Relaxed structures: P63/mmc La(0001) on Fm-3m TiC(100)

12 cells of La(0001) on 15 of TiC(100), with [01-10] along [03-5]; the film is strained by −0.1% and −3.9% in the plane and +2.6% along its normal. The learned potential PET-MAD placed the film on the substrate, for up to three pairs of terminations. DFT then relaxed up to 6 Å on each side of the interface, with the rest of the substrate held and the rest of the film rigid, and the same atoms of each slab alone.

The interface (C90La48Ti90), relaxed in r2SCAN+rVV10:
228
Lattice="3.0589 12.2356 0 -12.2356 -3.0589 0 0 0 35.84" pbc="T T F"
C -9.178 0 6.89
C -6.119 0 6.89
C -3.06 0 6.89
C -0.001 0 6.89
C -9.178 3.059 6.89
C -6.119 3.059 6.89
C -3.06 3.059 6.89
C -0.001 3.059 6.89
C -9.178 6.118 6.89
C -6.119 6.118 6.89
C -3.06 6.118 6.89
C -0.001 6.118 6.89
C -6.119 9.177 6.89
C -3.06 9.177 6.89
C -0.001 9.177 6.89
Ti -10.708 -1.529 6.99
Ti -7.649 -1.529 6.99
Ti -10.708 1.53 6.99
Ti -7.649 1.53 6.99
Ti -4.59 1.53 6.99
Ti -1.531 1.53 6.99
Ti -7.649 4.589 6.99
Ti -4.59 4.589 6.99
Ti -1.531 4.589 6.99
Ti -7.649 7.648 6.99
Ti -4.59 7.648 6.99
Ti -1.531 7.648 6.99
Ti 1.528 7.648 6.99
Ti -1.531 10.707 6.99
Ti 1.528 10.707 6.99
C -10.708 -1.53 9.063
C -7.649 -1.53 9.063
Ti -9.178 0.002 9.079
Ti -6.119 0.002 9.079
Ti -3.06 0.002 9.079
Ti -0.001 0.002 9.079
C -10.708 1.529 9.063
C -7.649 1.529 9.063
C -4.59 1.529 9.063
C -1.531 1.529 9.063
Ti -9.178 3.061 9.079
Ti -6.119 3.061 9.079
Ti -3.06 3.061 9.079
Ti -0.001 3.061 9.079
C -7.649 4.588 9.063
C -4.59 4.588 9.063
C -1.531 4.588 9.063
Ti -9.178 6.12 9.079
Ti -6.119 6.12 9.079
Ti -3.06 6.12 9.079
Ti -0.001 6.12 9.079
C -7.649 7.647 9.063
C -4.59 7.647 9.063
C -1.531 7.647 9.063
C 1.528 7.647 9.063
Ti -6.119 9.178 9.079
Ti -3.06 9.178 9.079
Ti -0.001 9.178 9.079
C -1.531 10.706 9.063
C 1.528 10.706 9.063
Ti -10.707 -1.527 11.224
Ti -7.648 -1.527 11.224
C -9.177 -0.001 11.216
C -6.118 -0.001 11.216
C -3.059 -0.001 11.216
C 0 -0.001 11.216
Ti -10.707 1.532 11.224
Ti -7.648 1.532 11.224
Ti -4.589 1.532 11.224
Ti -1.531 1.532 11.224
C -9.177 3.058 11.216
C -6.118 3.058 11.216
C -3.059 3.058 11.216
C 0 3.058 11.216
Ti -7.648 4.591 11.224
Ti -4.589 4.591 11.224
Ti -1.53 4.591 11.224
C -9.177 6.117 11.216
C -6.118 6.117 11.216
C -3.059 6.117 11.216
C 0 6.117 11.216
Ti -7.648 7.649 11.224
Ti -4.589 7.649 11.224
Ti -1.531 7.649 11.224
Ti 1.528 7.649 11.224
C -6.118 9.176 11.216
C -3.059 9.176 11.216
C 0 9.176 11.216
Ti -1.531 10.708 11.224
Ti 1.528 10.708 11.224
C -10.71 -1.527 13.396
C -7.651 -1.53 13.388
Ti -9.181 0 13.366
Ti -6.119 -0.003 13.365
Ti -3.065 0.003 13.366
Ti 0 0.005 13.366
C -10.709 1.532 13.394
C -7.647 1.53 13.398
C -4.587 1.529 13.394
C -1.531 1.532 13.394
Ti -9.177 3.064 13.365
Ti -6.114 3.06 13.368
Ti -3.058 3.058 13.374
Ti -0.003 3.062 13.373
C -7.646 4.591 13.387
C -4.587 4.588 13.398
C -1.53 4.588 13.395
Ti -9.171 6.118 13.364
Ti -6.115 6.118 13.371
Ti -3.061 6.115 13.367
Ti 0.003 6.117 13.367
C -7.646 7.649 13.388
C -4.59 7.648 13.387
C -1.531 7.648 13.397
C 1.532 7.648 13.386
Ti -6.121 9.178 13.371
Ti -3.066 9.178 13.365
Ti 0 9.177 13.363
C -1.534 10.708 13.386
C 1.53 10.708 13.396
Ti -10.714 -1.522 15.511
Ti -7.661 -1.528 15.503
Ti -10.701 1.535 15.505
Ti -7.648 1.53 15.482
Ti -4.596 1.527 15.508
Ti -1.535 1.525 15.512
Ti -7.634 4.588 15.503
Ti -4.58 4.581 15.514
Ti -1.528 4.595 15.513
Ti -4.591 7.643 15.503
Ti -1.533 7.648 15.479
Ti -7.645 7.654 15.503
Ti 1.534 7.658 15.499
C 0 9.178 15.549
Ti -1.533 10.696 15.498
Ti 1.531 10.708 15.477
C -9.182 0.012 15.561
C -6.127 0 15.557
C -3.062 -0.01 15.557
C -0.007 0.003 15.559
C -9.169 3.062 15.555
C -6.115 3.052 15.565
C -3.056 3.05 15.577
C -0.007 3.07 15.572
C -9.175 6.129 15.553
C -6.111 6.118 15.562
C -3.053 6.118 15.564
C 0.003 6.13 15.557
C -6.124 9.182 15.564
C -3.062 9.17 15.552
Ti -9.182 0.008 17.605
Ti -6.136 -0.03 17.59
Ti -3.093 -0.032 17.585
Ti -0.002 0.001 17.604
Ti -3.046 3.03 17.625
Ti -9.157 3.092 17.584
Ti -6.115 3.055 17.613
Ti -0.018 3.088 17.612
Ti -9.15 6.13 17.59
Ti -6.106 6.126 17.609
Ti -3.059 6.122 17.612
Ti 0.03 6.151 17.586
Ti -6.126 9.181 17.616
Ti -3.088 9.171 17.584
Ti 0.003 9.177 17.582
C -10.707 -1.525 17.81
C -7.654 -1.533 17.771
C -10.709 1.545 17.828
C -4.588 1.505 17.826
C -1.524 1.514 17.823
C -7.638 4.591 17.753
C -4.589 4.581 17.819
C -1.534 4.603 17.824
C -7.644 7.646 17.776
C -4.589 7.649 17.77
C 1.542 7.662 17.782
C -1.538 10.69 17.771
C -7.648 1.522 17.949
C -1.531 7.659 17.943
C 1.534 10.7 17.944
La -7.948 -1.272 20.349
La -11.261 -1.051 20.317
La -1.941 0.479 20.284
La -5.456 1.245 20.331
La -9.721 1.905 20.31
La -7.355 4.535 20.3
La -1.072 5.592 20.276
La -4.362 7.464 20.323
La -7.923 7.9 20.332
La 1.514 8.508 20.302
La -1.569 9.86 20.277
La -4.015 4.178 20.367
La -1.036 7.449 23.212
La -11.341 -2.785 23.326
La -5.178 -1.186 23.347
La -2.613 1.624 23.336
La -0.1 3.936 23.279
La -7.111 5.921 23.283
La 1.376 10.216 23.286
La -8.779 0.045 23.395
La -6.283 2.469 23.393
La -9.867 3.546 23.382
La -4.702 8.692 23.434
La -3.673 5.093 23.487
La -7.163 -1.486 26.35
La -10.731 -0.467 26.35
La -1.045 0.043 26.35
La -4.614 1.063 26.35
La -8.182 2.082 26.35
La -2.065 3.612 26.35
La -5.633 4.631 26.35
La -9.202 5.651 26.35
La 0.485 6.161 26.35
La -3.084 7.181 26.35
La -6.653 8.2 26.35
La -0.535 9.73 26.35
La -9.201 -2.024 29.173
La -3.083 -0.494 29.173
La -6.651 0.525 29.173
La -10.22 1.545 29.173
La -0.534 2.055 29.173
La -4.102 3.074 29.173
La -7.671 4.094 29.173
La -1.553 5.623 29.173
La -5.122 6.643 29.173
La -8.691 7.663 29.173
La 0.996 8.172 29.173
La -2.573 9.192 29.173

The strained slab of P63/mmc La(0001) alone (La48), relaxed in r2SCAN+rVV10:
48
Lattice="3.0589 12.2356 0 -12.2356 -3.0589 0 0 0 22.4" pbc="T T F"
La -7.22 -0.65 6.94
La -10.816 0.397 6.904
La -1.123 0.904 6.928
La -4.663 1.904 6.936
La -8.261 2.941 6.926
La -2.12 4.45 6.939
La -5.717 5.496 6.907
La -9.258 6.487 6.937
La 0.433 7.001 6.939
La -3.164 8.043 6.927
La -6.703 9.041 6.937
La -0.618 10.594 6.905
La -11.302 -1.657 9.76
La -5.184 -0.13 9.779
La -8.759 0.891 9.759
La -2.621 2.405 9.777
La -6.206 3.442 9.76
La -9.76 4.445 9.776
La -0.087 4.965 9.78
La -3.661 5.99 9.757
La -7.225 7.008 9.781
La -1.107 8.54 9.76
La -4.662 9.543 9.78
La 1.438 11.087 9.758
La -7.167 -0.688 12.85
La -10.736 0.332 12.85
La -1.05 0.842 12.85
La -4.618 1.861 12.85
La -8.187 2.881 12.85
La -2.069 4.411 12.85
La -5.638 5.43 12.85
La -9.207 6.45 12.85
La 0.48 6.96 12.85
La -3.089 7.979 12.85
La -6.658 8.999 12.85
La -0.54 10.528 12.85
La -9.205 -1.225 15.672
La -3.088 0.304 15.672
La -6.656 1.324 15.672
La -10.225 2.343 15.672
La -0.538 2.853 15.672
La -4.107 3.873 15.672
La -7.676 4.893 15.672
La -1.558 6.422 15.672
La -5.127 7.442 15.672
La -8.696 8.461 15.672
La 0.991 8.971 15.672
La -2.578 9.991 15.672
